Relaxed point defects in InSbS3 (Pnma)

Each is one defect in a periodic cell, named by the atoms that it adds and removes. Nearby atoms may have rearranged, and its site needn't be the most stable one. Unless it was free, the lattice is the bulk crystal's, which may come from another functional.

One interstitial Co atom (CoIn12S36Sb12, atomic moments summing to 1.1 μB), loosely relaxed in r2SCAN+rVV10:
61
Lattice="9.3254 -3.824 0 0 -11.4719 0 0 0 -13.2766" pbc="T T T"
S 6.118 -10.531 -13.005
S 6.154 -6.706 -12.979
S 6.149 -2.858 -12.983
In 1.466 -6.669 -12.682
In 1.393 -10.511 -12.59
In 1.425 -2.86 -12.607
Co 6.945 -4.788 -12.185
S 9.319 -12.395 -11.679
S 0 -4.775 -11.678
S 9.17 -4.774 -11.653
Sb 4.439 -8.597 -11.268
Sb 4.407 -12.409 -11.236
Sb 4.473 -4.768 -11.16
S 2.856 -10.501 -10.465
S 2.894 -6.725 -10.498
S 2.859 -2.807 -10.456
S 7.505 -14.335 -9.353
S 7.516 -10.513 -9.365
S 7.51 -6.69 -9.358
Sb 9.086 -4.773 -8.671
Sb 9.067 -12.416 -8.631
Sb 9.07 -8.603 -8.621
S 4.666 -12.413 -8.164
S 4.667 -8.584 -8.169
S 4.655 -4.764 -8.157
In 6.081 -10.501 -7.178
In 6.088 -6.679 -7.16
In 6.086 -2.857 -7.155
S 1.475 -10.522 -6.894
S 1.448 -6.699 -6.892
S 1.468 -2.877 -6.896
S 7.856 -12.419 -6.385
S 7.857 -8.601 -6.38
S 7.854 -4.774 -6.394
In 3.237 -12.439 -6.055
In 3.237 -8.616 -6.065
In 3.229 -4.801 -6.051
S 4.66 -10.532 -5.058
S 4.646 -6.716 -5.06
S 4.64 -2.879 -5.054
Sb 0.241 -10.517 -4.7
Sb 0.235 -6.71 -4.667
Sb 0.239 -2.886 -4.7
S 1.787 -8.603 -3.916
S 1.776 -4.794 -3.914
S 1.766 -0.958 -3.908
S 6.373 -4.785 -2.851
S 6.446 -12.445 -2.695
S 6.426 -8.592 -2.686
Sb 4.902 -10.527 -1.948
Sb 4.862 -6.693 -1.924
Sb 4.881 -2.882 -1.945
S 0.153 -10.424 -1.56
S 0.152 -2.987 -1.561
S 0.016 -6.698 -1.512
In 8.153 -4.79 -1.059
In 7.906 -12.438 -0.533
In 7.902 -8.613 -0.529
S 3.133 -12.413 -0.16
S 3.202 -8.601 -0.202
S 3.254 -4.762 -0.148

One interstitial Co atom (CoIn12S36Sb12, charge +2, atomic moments summing to 2.7 μB), loosely relaxed in r2SCAN+rVV10:
61
Lattice="9.3254 -3.824 0 0 -11.4719 0 0 0 -13.2766" pbc="T T T"
S 6.142 -10.495 -13.094
S 6.136 -2.913 -13.1
S 6.168 -6.711 -12.911
In 1.537 -2.864 -12.855
In 1.5 -10.444 -12.813
In 1.495 -6.743 -12.82
S 0.019 -8.592 -11.762
S 9.285 -4.828 -11.75
S 9.291 -8.536 -11.743
Co 7.949 -6.689 -11.488
Sb 4.408 -8.584 -11.306
Sb 4.394 -4.775 -11.327
Sb 4.361 -12.42 -11.182
S 2.796 -10.524 -10.552
S 2.832 -6.682 -10.581
S 2.813 -2.865 -10.555
S 7.572 -14.349 -9.378
S 7.576 -10.486 -9.375
S 7.643 -6.692 -9.269
Sb 9.074 -12.414 -8.653
Sb 9.188 -8.663 -8.505
Sb 9.176 -4.696 -8.518
S 4.653 -12.409 -8.218
S 4.683 -8.55 -8.161
S 4.682 -4.795 -8.16
In 6.106 -10.515 -7.222
In 6.12 -6.672 -7.17
In 6.105 -2.84 -7.224
S 1.44 -10.551 -6.865
S 1.495 -6.685 -6.852
S 1.46 -2.85 -6.863
S 7.869 -12.414 -6.411
S 7.856 -8.591 -6.373
S 7.858 -4.775 -6.371
In 3.249 -12.439 -6.07
In 3.2 -8.695 -6.11
In 3.195 -4.713 -6.099
S 4.674 -10.536 -5.104
S 4.62 -6.713 -5.061
S 4.677 -2.873 -5.104
Sb 0.242 -10.53 -4.596
Sb 0.249 -6.699 -4.62
Sb 0.252 -2.867 -4.602
S 1.808 -8.61 -3.91
S 1.813 -4.778 -3.886
S 1.81 -0.957 -3.881
S 6.503 -8.634 -2.873
S 6.498 -4.762 -2.88
S 6.462 -12.439 -2.77
Sb 4.931 -6.702 -2.533
Sb 4.902 -10.542 -2.036
Sb 4.904 -2.867 -2.048
S 0.004 -10.516 -1.579
S 0 -6.721 -1.584
S 9.296 -6.708 -1.587
In 7.872 -8.653 -0.661
In 7.873 -4.758 -0.667
In 7.868 -12.44 -0.555
S 3.237 -8.602 -0.276
S 3.181 -4.795 -0.277
S 3.213 -12.4 -0.245

One interstitial Co atom (CoIn12S36Sb12, charge +4, atomic moments summing to 4.1 μB), loosely relaxed in r2SCAN+rVV10:
61
Lattice="9.3254 -3.824 0 0 -11.4719 0 0 0 -13.2766" pbc="T T T"
S 6.119 -10.486 -13.075
S 6.107 -2.924 -13.083
In 1.543 -10.383 -12.865
In 1.526 -6.792 -12.855
In 1.613 -2.871 -12.928
S 6.262 -6.698 -12.692
S 0.02 -8.6 -11.776
S 9.287 -8.5 -11.711
S 9.278 -4.854 -11.714
Co 8.069 -6.674 -11.467
Sb 4.346 -4.775 -11.256
Sb 4.344 -12.412 -11.158
Sb 4.348 -8.594 -11.213
S 2.765 -2.859 -10.57
S 2.753 -10.531 -10.538
S 2.766 -6.677 -10.549
S 7.619 -14.358 -9.383
S 7.626 -10.488 -9.391
S 7.733 -6.688 -9.318
Sb 9.113 -12.421 -8.654
Sb 9.226 -8.719 -8.437
Sb 9.225 -4.653 -8.447
S 4.645 -12.417 -8.223
S 4.681 -8.56 -8.198
S 4.696 -4.792 -8.193
In 6.12 -10.532 -7.252
In 6.133 -6.675 -7.222
In 6.116 -2.835 -7.244
S 1.44 -10.568 -6.873
S 1.477 -6.66 -6.893
S 1.462 -2.852 -6.878
S 7.873 -12.415 -6.435
S 7.838 -8.581 -6.379
S 7.847 -4.79 -6.372
In 3.201 -8.705 -6.138
In 3.198 -4.699 -6.12
In 3.269 -12.447 -6.047
S 4.684 -10.521 -5.126
S 4.602 -6.716 -5.138
S 4.694 -2.889 -5.109
Sb 0.239 -10.539 -4.588
Sb 0.253 -6.692 -4.627
Sb 0.262 -2.864 -4.616
S 1.805 -8.609 -3.941
S 1.817 -4.778 -3.895
S 1.811 -0.961 -3.871
S 6.444 -4.804 -2.861
S 6.452 -12.436 -2.767
S 6.457 -8.589 -2.849
Sb 4.812 -6.702 -2.648
Sb 4.896 -10.53 -2.055
Sb 4.896 -2.867 -2.075
S 9.316 -14.344 -1.579
S 9.309 -10.545 -1.581
S 9.245 -6.711 -1.534
In 7.836 -8.688 -0.656
In 7.83 -4.725 -0.666
In 7.834 -12.443 -0.541
S 3.296 -8.572 -0.269
S 3.189 -4.834 -0.263
S 3.206 -12.371 -0.236

One interstitial B atom (BIn12S36Sb12, charge +3), loosely relaxed in r2SCAN+rVV10:
61
Lattice="9.3254 -3.824 0 0 -11.4719 0 0 0 -13.2766" pbc="T T T"
S 6.15 -10.518 -13.071
S 6.135 -2.907 -13.066
In 1.645 -10.342 -12.898
In 1.63 -6.811 -12.882
In 1.566 -2.874 -12.894
S 6.524 -6.733 -12.432
S 0.097 -8.586 -11.769
S 9.148 -5.084 -11.656
S 9.181 -8.306 -11.648
B 8.118 -6.697 -11.337
Sb 4.384 -4.746 -11.206
Sb 4.338 -12.418 -11.14
Sb 4.406 -8.592 -11.104
S 2.727 -10.545 -10.547
S 2.791 -6.667 -10.545
S 2.777 -2.858 -10.541
S 7.552 -14.334 -9.404
S 7.556 -10.506 -9.403
S 7.693 -6.696 -9.439
Sb 9.063 -12.42 -8.652
Sb 9.176 -4.672 -8.563
Sb 9.18 -8.695 -8.546
S 4.615 -12.405 -8.206
S 4.617 -8.563 -8.185
S 4.649 -4.799 -8.187
In 6.09 -10.519 -7.231
In 6.089 -6.683 -7.238
In 6.087 -2.844 -7.232
S 1.398 -10.563 -6.857
S 1.442 -6.676 -6.861
S 1.419 -2.843 -6.871
S 7.838 -12.41 -6.417
S 7.805 -8.553 -6.444
S 7.811 -4.814 -6.446
In 3.124 -8.7 -6.115
In 3.134 -4.691 -6.125
In 3.228 -12.448 -6.041
S 4.64 -10.505 -5.114
S 4.571 -6.717 -5.133
S 4.66 -2.9 -5.109
Sb 0.206 -10.549 -4.603
Sb 0.223 -6.686 -4.625
Sb 0.235 -2.859 -4.586
S 1.738 -8.614 -3.898
S 1.793 -4.773 -3.889
S 1.786 -0.956 -3.865
S 6.493 -12.448 -2.762
S 6.474 -8.574 -2.8
S 6.444 -4.822 -2.79
Sb 4.802 -6.711 -2.658
Sb 4.944 -10.546 -2.036
Sb 4.915 -2.863 -2.011
S 9.279 -6.711 -1.577
S 0.006 -10.548 -1.507
S 0.009 -6.67 -1.517
In 7.847 -8.626 -0.573
In 7.859 -4.783 -0.587
In 7.879 -12.428 -0.515
S 3.193 -12.394 -0.22
S 3.417 -8.551 -0.238
S 3.219 -4.811 -0.23

One interstitial B atom (BIn12S36Sb12, charge +1), loosely relaxed in r2SCAN+rVV10:
61
Lattice="9.3254 -3.824 0 0 -11.4719 0 0 0 -13.2766" pbc="T T T"
S 6.162 -10.533 -13.016
S 6.174 -6.709 -13.048
S 6.153 -2.858 -12.968
In 1.465 -10.495 -12.638
In 1.471 -2.87 -12.637
S 0.06 -8.357 -11.551
B 1.024 -6.677 -11.648
S 0.065 -5.013 -11.562
S 0.04 -0.949 -11.628
Sb 4.465 -12.419 -11.292
Sb 4.3 -4.809 -11.169
Sb 4.274 -8.534 -11.148
S 2.865 -10.515 -10.477
S 2.88 -2.847 -10.472
S 2.483 -6.674 -10.437
S 7.489 -14.35 -9.37
S 7.502 -6.688 -9.378
S 7.461 -10.516 -9.325
Sb 9.019 -12.427 -8.605
Sb 9.019 -8.598 -8.597
Sb 9.045 -4.778 -8.583
S 4.597 -8.575 -8.167
S 4.605 -4.788 -8.18
S 4.601 -12.407 -8.14
In 6.042 -10.513 -7.159
In 6.066 -6.685 -7.196
In 6.041 -2.854 -7.193
S 1.481 -6.7 -6.9
S 1.437 -10.532 -6.832
S 1.431 -2.872 -6.828
S 7.806 -12.43 -6.353
S 7.795 -8.6 -6.36
S 7.799 -4.772 -6.371
In 3.203 -12.449 -6
In 3.188 -8.607 -6.025
In 3.193 -4.8 -6.034
S 4.656 -6.705 -5.058
S 4.625 -10.519 -5.034
S 4.64 -2.909 -5.047
Sb 0.171 -6.699 -4.726
Sb 0.203 -10.525 -4.642
Sb 0.211 -2.878 -4.625
S 1.726 -8.592 -3.876
S 1.739 -4.799 -3.879
S 1.741 -0.961 -3.834
S 6.546 -8.617 -2.76
S 6.522 -12.453 -2.719
S 6.59 -4.755 -2.739
Sb 5.074 -6.689 -2.112
Sb 4.961 -10.537 -2.046
Sb 4.979 -2.873 -2.015
S 9.135 -10.521 -1.755
S 0.006 -10.478 -1.398
S 0.034 -2.913 -1.417
In 7.897 -8.621 -0.462
In 7.914 -4.795 -0.452
In 7.89 -12.408 -0.44
In 1.852 -6.691 -0.438
S 3.223 -12.417 -0.207
S 3.319 -8.739 -0.249
S 3.31 -4.624 -0.241

One interstitial B atom (BIn12S36Sb12, charge -1), loosely relaxed in r2SCAN+rVV10:
61
Lattice="9.3254 -3.824 0 0 -11.4719 0 0 0 -13.2766" pbc="T T T"
S 6.213 -10.505 -12.981
S 6.371 -6.789 -12.997
S 6.177 -2.933 -12.973
In 1.5 -10.444 -12.769
In 1.551 -6.736 -12.741
In 1.57 -2.926 -12.727
S 9.308 -4.744 -11.871
S 0.012 -8.589 -11.767
S 0.06 -4.828 -11.782
B 5.99 -6.819 -11.157
Sb 4.41 -8.579 -10.874
Sb 4.501 -4.962 -10.923
Sb 4.055 -12.367 -10.75
S 2.746 -6.722 -10.354
S 2.387 -2.656 -10.213
S 2.329 -10.662 -10.121
S 7.277 -6.721 -9.78
S 7.441 -10.531 -9.485
S 7.617 -14.286 -9.396
Sb 0.389 -0.9 -9.423
Sb 8.943 -8.582 -9.065
Sb 9.061 -12.412 -8.713
S 4.725 -12.426 -8.128
S 4.698 -8.506 -8.136
S 4.757 -4.786 -8.13
In 6.143 -10.446 -7.158
In 6.283 -6.606 -7.205
In 6.298 -2.914 -7.133
S 1.434 -10.512 -6.889
S 1.527 -6.631 -6.853
S 1.523 -2.825 -6.901
S 7.892 -8.518 -6.597
S 7.885 -12.345 -6.428
S 7.893 -4.81 -6.261
In 3.114 -8.645 -6.123
In 3.189 -4.694 -6.077
In 3.242 -12.443 -6.028
S 4.629 -10.485 -5.11
S 4.646 -6.726 -5.101
S 4.707 -2.867 -5.103
Sb 0.214 -2.813 -4.77
Sb 0.184 -10.528 -4.7
Sb 0.346 -6.634 -4.574
S 1.789 -8.589 -3.882
S 1.726 -0.923 -3.899
S 1.866 -4.748 -3.848
S 6.425 -8.629 -2.8
S 6.33 -4.797 -2.799
S 6.333 -12.451 -2.674
Sb 4.773 -6.755 -2.568
Sb 4.875 -10.528 -1.785
Sb 4.824 -2.901 -1.774
S 9.289 -14.359 -1.575
S 0.029 -6.732 -1.572
S 0.062 -2.878 -1.544
In 7.822 -4.821 -0.695
In 7.847 -12.455 -0.556
In 7.933 -8.642 -0.63
S 3.186 -12.398 -0.104
S 3.284 -8.611 -0.066
S 3.297 -4.839 -0.085

One interstitial B atom (BIn12S36Sb12, charge -3), loosely relaxed in r2SCAN+rVV10:
61
Lattice="9.3254 -3.824 0 0 -11.4719 0 0 0 -13.2766" pbc="T T T"
S 6.034 -2.764 -13.152
S 6.203 -6.653 -13.108
S 6.114 -10.47 -13.045
In 1.599 -3.021 -12.777
In 1.408 -10.383 -12.696
In 1.554 -6.59 -12.704
S 9.209 -12.304 -11.857
S 9.314 -8.587 -11.801
S 8.838 -4.516 -11.734
Sb 4.042 -12.406 -11.048
Sb 4.309 -8.175 -10.794
Sb 5.373 -5.121 -10.7
S 2.506 -2.714 -10.467
S 2.554 -10.485 -10.41
B 7.609 -4.168 -10.304
S 2.365 -6.872 -10.191
S 7.077 -13.93 -9.855
S 7.631 -10.515 -9.417
S 7.679 -7.032 -9.372
Sb 9.214 -12.474 -9.26
Sb 9.119 -5.063 -8.815
Sb 9.258 -8.765 -8.548
S 4.638 -12.392 -8.194
S 4.79 -8.641 -8.155
S 4.822 -4.849 -8.206
In 6.237 -2.83 -7.345
In 6.261 -10.647 -7.167
In 6.258 -6.747 -7.15
S 1.584 -10.588 -6.893
S 1.573 -6.798 -6.781
S 1.6 -3.031 -6.79
S 7.966 -12.525 -6.516
S 7.931 -4.769 -6.543
S 7.961 -8.7 -6.347
In 3.286 -12.467 -6.06
In 3.277 -8.673 -6.062
In 3.286 -4.852 -5.987
S 4.764 -2.913 -5.199
S 4.746 -10.537 -5.114
S 4.727 -6.741 -5.098
Sb 0.287 -10.563 -4.773
Sb 0.309 -6.798 -4.571
Sb 0.383 -2.942 -4.58
S 1.863 -0.992 -3.873
S 1.844 -8.701 -3.848
S 1.834 -4.866 -3.777
S 6.349 -12.378 -2.858
S 6.405 -8.58 -2.755
S 6.295 -4.735 -2.818
Sb 4.919 -10.462 -1.951
Sb 4.792 -2.854 -1.985
Sb 4.75 -6.662 -1.834
S 9.302 -14.282 -1.565
S 9.309 -10.56 -1.568
S 0.003 -2.818 -1.527
In 7.725 -12.4 -0.688
In 7.792 -4.708 -0.745
In 7.881 -8.62 -0.622
S 3.193 -4.8 -0.413
S 2.973 -12.346 -0.176
S 3.205 -8.472 -0.123

One interstitial B atom (BIn12S36Sb12, charge -2, atomic moments summing to 0.5 μB), loosely relaxed in r2SCAN+rVV10:
61
Lattice="9.3254 -3.824 0 0 -11.4719 0 0 0 -13.2766" pbc="T T T"
S 6.205 -10.491 -12.97
S 6.319 -6.747 -13.025
S 6.168 -2.933 -12.975
In 1.493 -10.433 -12.731
In 1.52 -6.731 -12.731
In 1.532 -2.92 -12.73
S 9.29 -4.726 -11.886
S 9.304 -12.406 -11.752
S 0.061 -4.835 -11.753
B 5.904 -6.702 -11.194
Sb 4.398 -8.54 -10.863
Sb 4.414 -4.928 -10.92
Sb 4.073 -12.353 -10.741
S 2.69 -6.72 -10.336
S 2.33 -2.635 -10.202
S 2.33 -10.682 -10.136
S 7.253 -6.672 -9.902
S 7.436 -10.489 -9.477
S 7.55 -14.287 -9.405
Sb 0.368 -1.015 -9.439
Sb 9.161 -8.662 -8.995
Sb 8.994 -12.399 -8.787
S 4.7 -12.414 -8.123
S 4.705 -8.512 -8.129
S 4.739 -4.793 -8.122
In 6.375 -6.631 -7.392
In 6.17 -10.444 -7.179
In 6.287 -2.905 -7.165
S 1.486 -10.514 -6.88
S 1.563 -2.86 -6.899
S 1.591 -6.679 -6.786
S 7.945 -8.546 -6.579
S 7.892 -12.355 -6.444
S 7.893 -4.835 -6.258
In 3.167 -8.65 -6.062
In 3.245 -12.438 -6.019
In 3.245 -4.733 -6.029
S 4.679 -10.499 -5.105
S 4.754 -6.741 -5.123
S 4.736 -2.852 -5.107
Sb 0.177 -2.827 -4.822
Sb 0.215 -10.542 -4.729
Sb 0.381 -6.655 -4.542
S 1.717 -0.948 -3.902
S 1.813 -8.629 -3.825
S 1.887 -4.76 -3.827
S 6.428 -8.631 -2.77
S 6.315 -4.765 -2.8
S 6.324 -12.443 -2.656
Sb 4.774 -6.742 -2.603
Sb 4.868 -10.519 -1.779
Sb 4.788 -2.892 -1.751
S 9.285 -14.363 -1.559
S 0.004 -6.718 -1.559
S 0.046 -2.884 -1.546
In 7.813 -4.825 -0.704
In 7.847 -12.455 -0.556
In 7.918 -8.616 -0.584
S 3.174 -12.401 -0.097
S 3.254 -8.596 -0.061
S 3.259 -4.815 -0.095

One interstitial B atom (BIn12S36Sb12, atomic moments summing to 0.5 μB), loosely relaxed in r2SCAN+rVV10:
61
Lattice="9.3254 -3.824 0 0 -11.4719 0 0 0 -13.2766" pbc="T T T"
S 6.198 -10.596 -13.09
S 6.24 -6.728 -13.067
S 6.211 -2.879 -13.01
In 1.531 -10.456 -12.606
In 1.478 -2.907 -12.616
S 9.246 -8.777 -11.618
B 0.917 -6.599 -11.581
S 0.074 -0.929 -11.63
S 0.018 -8.331 -11.546
Sb 4.466 -12.441 -11.3
Sb 4.516 -8.578 -11.12
Sb 4.127 -4.981 -10.993
S 2.952 -10.493 -10.49
S 2.868 -2.825 -10.448
S 2.194 -6.478 -10.218
S 7.46 -14.348 -9.383
S 7.469 -6.664 -9.372
S 7.467 -10.506 -9.324
Sb 9.015 -12.43 -8.651
Sb 9.033 -8.593 -8.599
Sb 9.023 -4.772 -8.633
S 4.609 -8.573 -8.181
S 4.606 -12.405 -8.139
S 4.584 -4.778 -8.149
In 6.043 -10.505 -7.156
In 6.061 -6.683 -7.181
In 6.044 -2.84 -7.183
S 1.43 -10.526 -6.861
S 1.426 -6.673 -6.915
S 1.424 -2.863 -6.847
S 7.806 -12.427 -6.367
S 7.8 -4.763 -6.382
S 7.784 -8.588 -6.348
In 3.159 -8.599 -6.064
In 3.198 -12.44 -6.012
In 3.161 -4.801 -6.026
S 4.604 -10.505 -5.054
S 4.621 -6.711 -5.071
S 4.622 -2.914 -5.054
Sb 0.192 -10.514 -4.675
Sb 0.142 -6.696 -4.708
Sb 0.198 -2.867 -4.647
S 1.72 -8.586 -3.909
S 1.711 -4.793 -3.885
S 1.732 -0.95 -3.863
S 6.529 -12.499 -2.786
S 6.528 -8.634 -2.799
S 6.627 -4.779 -2.76
Sb 5.094 -6.698 -2.06
Sb 4.948 -10.563 -2.023
Sb 5.029 -2.902 -2.013
S 9.222 -10.543 -1.752
S 0.098 -10.475 -1.393
S 0.084 -2.896 -1.439
In 7.917 -8.63 -0.556
In 7.908 -12.44 -0.503
In 7.964 -4.783 -0.468
S 3.418 -8.737 -0.253
In 1.885 -6.735 -0.308
S 3.232 -12.444 -0.211
S 3.322 -4.67 -0.159

One interstitial B atom (BIn12S36Sb12, charge +2, atomic moments summing to 0.5 μB), loosely relaxed in r2SCAN+rVV10:
61
Lattice="9.3254 -3.824 0 0 -11.4719 0 0 0 -13.2766" pbc="T T T"
S 6.102 -10.533 -13.065
S 6.097 -2.876 -13.058
In 1.592 -10.35 -12.882
In 1.606 -6.806 -12.87
In 1.538 -2.881 -12.912
S 6.52 -6.717 -12.445
S 0.066 -8.569 -11.753
S 9.151 -8.315 -11.674
S 9.137 -5.083 -11.682
B 8.109 -6.698 -11.336
Sb 4.341 -12.429 -11.247
Sb 4.374 -4.742 -11.186
Sb 4.402 -8.603 -11.098
S 2.734 -10.547 -10.565
S 2.764 -2.857 -10.567
S 2.783 -6.669 -10.537
S 7.591 -14.336 -9.408
S 7.579 -10.511 -9.4
S 7.691 -6.696 -9.439
Sb 9.098 -12.419 -8.649
Sb 9.195 -8.684 -8.539
Sb 9.2 -4.686 -8.548
S 4.637 -12.41 -8.222
S 4.633 -8.582 -8.22
S 4.659 -4.776 -8.226
In 6.101 -10.525 -7.251
In 6.098 -2.843 -7.26
In 6.049 -6.677 -7.202
S 1.445 -10.541 -6.872
S 1.455 -6.675 -6.868
S 1.463 -2.875 -6.869
S 7.821 -8.559 -6.45
S 7.828 -4.802 -6.457
S 7.86 -12.416 -6.422
In 3.247 -12.453 -6.064
In 3.211 -8.637 -6.066
In 3.22 -4.755 -6.079
S 4.671 -10.52 -5.122
S 4.648 -6.716 -5.103
S 4.693 -2.891 -5.115
Sb 0.214 -10.541 -4.641
Sb 0.228 -6.687 -4.641
Sb 0.248 -2.871 -4.598
S 1.742 -8.615 -3.903
S 1.798 -4.78 -3.887
S 1.797 -0.952 -3.889
S 6.518 -12.438 -2.773
S 6.406 -8.585 -2.77
S 6.409 -4.797 -2.775
Sb 4.733 -6.706 -2.237
Sb 4.939 -10.545 -2.077
Sb 4.936 -2.855 -2.057
S 9.272 -6.711 -1.604
S 9.304 -14.366 -1.504
S 9.314 -10.497 -1.504
In 7.81 -8.621 -0.607
In 7.821 -4.788 -0.619
In 7.85 -12.424 -0.504
S 3.148 -12.394 -0.245
S 3.371 -8.566 -0.244
S 3.197 -4.813 -0.23
